Crystal record: Pt3ZnPbSb (Amm2)

This crystal was built from Pt3BiSb2 (Cmcm; itself a constructed crystal) by replacing Bi by Zn, then replacing 50% of the Sb by Pb in an ordered pattern.

The geometry is from r2SCAN (our DFT code, 500 eV cutoff) under symmetry constraints. Values from the hybrid HSE06 (our DFT code), PBEsol (our DFT code) and r2SCAN+rVV10+SOC (our DFT code) follow a separate relaxation.

Computing times, on virtual CPUs of a shared AMD EPYC server
Method | k-points | One run
r2SCAN (our DFT code) | 6×6×6 | 3.9 min on 1 CPU
PBEsol (our DFT code) | 6×6×6 | 2.5 min on 1 CPU
r2SCAN+rVV10+SOC (our DFT code) | 6×6×6 | 1.9 min on 4 CPUs
HSE06 (our DFT code) | 6×6×6 | 1.8 min on 12 CPUs
HSE12+SOC (our DFT code) | 6×6×6 | 9.7 min on 16 CPUs
One run is the wall time to compute the 12-atom cell from scratch, at fixed geometry with those k-points, plus any analysis of its bands, orbitals and charges, which differs between methods.

HSE06 tends to make a metal's bands too wide and its moments too large, so a GGA is often nearer to measurement. The density of states is a broadened average over interpolated bands, and can be 20% or more from the value at the Fermi level itself.

The crystal is orthorhombic, Amm2 (No. 38), with a = 5.530 Å, b = 11.977 Å, c = 7.158 Å. Its sites are Pb 4e (1/2, 0.1657, 0.173); Sb 4d (0, 0.3292, 0.333); Pt 4c (0.247, 0, 0.984), 8f (0.246, 0.3466, 0.008); Zn 2b (1/2, 0, 0.671), 2a (0, 0, 0.318).

Property | r2SCAN | HSE06 | PBEsol | r2SCAN+rVV10+SOC
Formation energy (eV/atom) | −0.399 | −0.484 | −0.320 | −0.326
Volume per atom (Å³) | 19.75 | 19.68 | 19.37 | 19.37
Bulk modulus (GPa) | 123 | n/a | 126 | n/a
Density of states within 0.4 eV of E_F (states/eV per atom) | 0.33 | 0.28 | 0.35 | 0.34
Shear modulus (GPa) | 40 | n/a | 39 | n/a
Debye temperature from elasticity (K) | 213 | n/a | 208 | n/a

It has no band gap in r2SCAN. It has none in HSE06 or HSE12+SOC either. VdW-DF2 in the program VASP disagrees on the volume per atom, giving 22.95 Å³. The machine-learned potential SevenNet-l3i5 disagrees on the shear modulus, giving 22 GPa.

At 0 K, PBEsol finds no imaginary vibration at the zone centre.